Relaxed crystal structures

Cu2SiSeS2 (Imm2), relaxed in HSE06:
{"group": "Imm2", "cell": {"a": 3.744, "b": 11.125, "c": 5.452}, "sites": [["Cu", "4d", 0, 0.3259, 0], ["Si", "2a", 0, 0, 0.0595], ["Se", "2b", 0, 0.5, 0.2906], ["S", "4d", 0, 0.1612, 0.2586]]}

Cu2SiTe2Se (Cmc21), relaxed in HSE06:
{"group": "Cmc2_1", "cell": {"a": 12.425, "b": 7.072, "c": 6.684}, "sites": [["Cu", "8b", 0.155, 0.1727, 0], ["Si", "4a", 0, 0.346, 0.4955], ["Te", "8b", 0.1637, 0.1766, 0.3838], ["Se", "4a", 0, 0.3448, 0.8615]]}
